Relaxed structures: SrRh6GeAs3

One point defect at a time was put into SrRh6GeAs3: Ge-on-As antisite; Rh vacancy (11-fold site); As-on-Rh antisite (12-fold site). The perfect cell has 33 atoms. Its lattice was held, and the atoms relaxed.

A neutral Ge-on-As antisite in SrRh6GeAs3 (P-6m2), 33-atom cell, relaxed in r2SCAN:
33
Lattice="-3.6132 -6.2582 -3.8358 -3.6132 6.2582 -3.8358 7.2264 0 -3.8358" pbc="T T T"
Rh 1.426 -3.351 -7.669
Sr -0.004 0.013 -7.667
Rh -3.613 0.439 -7.682
Rh 3.615 0.444 -7.658
Rh 2.191 2.91 -7.662
Ge -0.001 4.166 -7.672
As -1.539 -5.062 -5.76
As 1.537 -5.054 -5.754
Rh -3.619 -3.736 -5.753
Rh 3.622 -3.729 -5.756
As -0.006 -2.395 -5.76
Rh -2.198 -1.271 -5.755
Rh 2.193 -1.266 -5.754
Rh 5.041 -1.272 -5.751
As -5.122 1.195 -5.753
Ge -2.12 1.224 -5.754
As 5.146 1.196 -5.754
Rh 0.001 2.539 -5.752
As -3.596 3.838 -5.755
Rh -1.422 4.986 -5.762
Rh 1.426 5.003 -5.755
Rh -5.029 -1.262 -5.746
As 2.071 1.203 -5.747
As 3.614 3.864 -5.747
Rh -1.425 -3.352 -3.845
Rh 1.423 -3.352 -3.85
Ge -3.608 -2.082 -3.836
Sr -0.013 -0.004 -3.84
Rh 3.615 0.441 -3.838
Rh -2.187 2.91 -3.826
Rh 2.189 2.909 -3.836
Ge -0.002 4.173 -3.836
Sr -3.606 6.254 -3.836

A neutral Ge-on-As antisite in SrRh6GeAs3 (P-6m2), 33-atom cell, relaxed in PBEsol:
33
Lattice="-3.5873 -6.2134 -3.8206 -3.5873 6.2134 -3.8206 7.1746 0 -3.8206" pbc="T T T"
Rh -3.59 0.438 -7.653
Rh 1.414 -3.328 -7.639
Sr -0.002 0.011 -7.637
Rh 3.585 0.442 -7.627
Rh 2.176 2.889 -7.634
Ge -0.001 4.137 -7.641
As -1.522 -5.023 -5.736
As 1.521 -5.016 -5.73
Rh -3.592 -3.71 -5.73
Rh 3.595 -3.704 -5.733
As -0.005 -2.385 -5.736
Rh -4.995 -1.252 -5.724
Rh -2.181 -1.264 -5.733
Rh 2.176 -1.256 -5.731
Rh 5.005 -1.262 -5.729
As -5.083 1.191 -5.73
Ge -2.101 1.213 -5.731
As 2.063 1.197 -5.726
As 5.104 1.19 -5.732
Rh 0.004 2.52 -5.729
As -3.573 3.806 -5.732
As 3.589 3.83 -5.726
Rh -1.413 4.952 -5.738
Rh 1.417 4.966 -5.732
Rh -1.414 -3.329 -3.828
Rh 1.41 -3.326 -3.835
Ge -3.583 -2.068 -3.821
Sr -0.011 -0.003 -3.825
Rh 3.589 0.439 -3.823
Rh -2.174 2.89 -3.809
Rh 2.176 2.886 -3.821
Ge -0.002 4.143 -3.821
Sr -3.581 6.21 -3.821

A neutral Rh vacancy (11-fold site) in SrRh6GeAs3 (P-6m2), 33-atom cell, relaxed in r2SCAN:
32
Lattice="-3.6132 -6.2582 -3.8358 -3.6132 6.2582 -3.8358 7.2264 0 -3.8358" pbc="T T T"
Sr 0.003 -0.002 -11.497
Rh 1.452 -3.361 -7.685
Ge -3.606 -2.071 -7.666
Sr -0.016 0.009 -7.672
Rh -3.73 0.515 -7.671
Rh 2.19 2.869 -7.716
Ge -0.009 4.159 -7.678
Rh -1.39 -3.331 -7.628
As 1.506 -5.053 -5.753
Rh -3.593 -3.73 -5.761
As 0.017 -2.375 -5.752
Rh -2.188 -1.25 -5.762
Rh 2.218 -1.285 -5.782
As -5.161 1.172 -5.756
As -2.097 1.222 -5.754
As 2.08 1.19 -5.761
As 5.167 1.189 -5.754
Rh 0.004 2.533 -5.751
As -3.606 3.875 -5.76
Rh -1.418 4.991 -5.754
Rh 1.422 4.989 -5.757
As -1.546 -5.073 -5.747
Rh 3.602 -3.739 -5.745
Rh -5.005 -1.279 -5.726
Rh 5.047 -1.282 -5.746
As 3.623 3.862 -5.747
Rh 1.302 -3.285 -3.837
Ge -3.486 -2.16 -3.836
Sr 0.003 -0.002 -3.847
Rh -3.589 0.423 -3.822
Rh 3.588 0.444 -3.845
Rh -2.204 2.929 -3.827

A neutral Rh vacancy (11-fold site) in SrRh6GeAs3 (P-6m2), 33-atom cell, relaxed in PBEsol:
32
Lattice="-3.5873 -6.2134 -3.8206 -3.5873 6.2134 -3.8206 7.1746 0 -3.8206" pbc="T T T"
Sr -0.001 -0.008 -11.452
Rh 1.442 -3.337 -7.651
Rh 2.178 2.851 -7.679
Rh -1.38 -3.311 -7.603
Ge -3.583 -2.054 -7.638
Sr -0.012 0.007 -7.641
Rh -3.695 0.506 -7.64
Rh 2.201 -1.275 -5.763
As -1.532 -5.025 -5.717
As 1.489 -5.013 -5.728
Rh -3.573 -3.704 -5.744
Rh 3.575 -3.714 -5.717
As 0.011 -2.365 -5.723
Rh -4.97 -1.269 -5.699
Rh 5.008 -1.267 -5.718
Rh -2.17 -1.239 -5.745
As -5.121 1.172 -5.739
As -2.089 1.217 -5.734
As 2.073 1.185 -5.738
As 5.12 1.186 -5.731
Rh 0.004 2.513 -5.729
As -3.589 3.84 -5.745
As 3.597 3.826 -5.724
Rh -1.411 4.957 -5.731
Rh 1.413 4.954 -5.733
Rh 1.301 -3.266 -3.822
Ge -3.442 -2.155 -3.821
Ge 3.575 -2.083 -3.824
Sr 0.006 0.005 -3.831
Rh -3.564 0.42 -3.811
Rh 3.565 0.443 -3.827
Rh -2.188 2.905 -3.815

A neutral As-on-Rh antisite (12-fold site) in SrRh6GeAs3 (P-6m2), 33-atom cell, relaxed in r2SCAN:
33
Lattice="-3.6132 -6.2582 -3.8358 -3.6132 6.2582 -3.8358 7.2264 0 -3.8358" pbc="T T T"
Sr 0.04 -0.053 -7.707
Rh -3.62 0.454 -7.711
Rh 2.189 2.908 -7.672
Rh 1.41 -3.351 -7.632
Sr -7.161 -0.008 -7.637
Rh 3.619 0.433 -7.623
Ge 3.687 -2.106 -7.531
As -1.564 -5.053 -5.755
As 1.524 -5.052 -5.754
As -0.019 -2.377 -5.753
As -4.909 -1.338 -5.754
Rh -2.274 -1.252 -5.781
As 2.059 1.145 -5.752
As -2.071 1.187 -5.788
As -5.111 1.4 -5.768
Rh 0.003 2.483 -5.815
As -3.575 3.902 -5.755
Rh -1.42 5.017 -5.784
Rh 1.43 5.021 -5.793
Rh -3.666 -3.663 -5.726
Rh 3.593 -3.749 -5.714
Rh 2.172 -1.279 -5.724
Rh 5.077 -1.244 -5.693
As 5.163 1.2 -5.72
As 3.458 3.726 -5.739
Ge 0.055 4.118 -3.977
Rh -1.413 -3.313 -3.864
Rh -2.178 2.908 -3.884
Rh 1.409 -3.34 -3.835
Ge 3.602 -2.08 -3.836
Sr -0.043 0.025 -3.836
Rh 3.597 0.45 -3.836
Rh 2.163 2.88 -3.808

A neutral As-on-Rh antisite (12-fold site) in SrRh6GeAs3 (P-6m2), 33-atom cell, relaxed in PBEsol:
33
Lattice="-3.5873 -6.2134 -3.8206 -3.5873 6.2134 -3.8206 7.1746 0 -3.8206" pbc="T T T"
Sr 0.029 -0.047 -7.67
Rh -3.596 0.445 -7.674
Rh 1.404 -3.321 -7.608
Sr -7.119 -0.001 -7.612
Rh 3.592 0.429 -7.602
Rh 2.177 2.886 -7.641
Ge 3.659 -2.095 -7.507
Rh -2.251 -1.248 -5.754
As -2.065 1.179 -5.758
Rh 0.002 2.468 -5.789
Rh -1.411 4.979 -5.76
Rh 1.422 4.986 -5.772
As -1.547 -5.014 -5.732
As 1.504 -5.011 -5.731
Rh 3.568 -3.725 -5.69
Rh -3.632 -3.64 -5.708
As -0.018 -2.367 -5.73
As -4.897 -1.315 -5.731
Rh 2.157 -1.268 -5.702
Rh 5.038 -1.236 -5.673
As 2.048 1.145 -5.73
As 5.121 1.198 -5.704
As -5.068 1.372 -5.743
As 3.452 3.703 -5.719
As -3.555 3.867 -5.732
Ge 0.056 4.092 -3.955
Rh -2.163 2.888 -3.86
Rh -1.399 -3.295 -3.849
Rh 1.399 -3.321 -3.818
Ge 3.578 -2.066 -3.821
Sr -0.039 0.023 -3.821
Rh 3.576 0.449 -3.823
Rh 2.154 2.859 -3.792
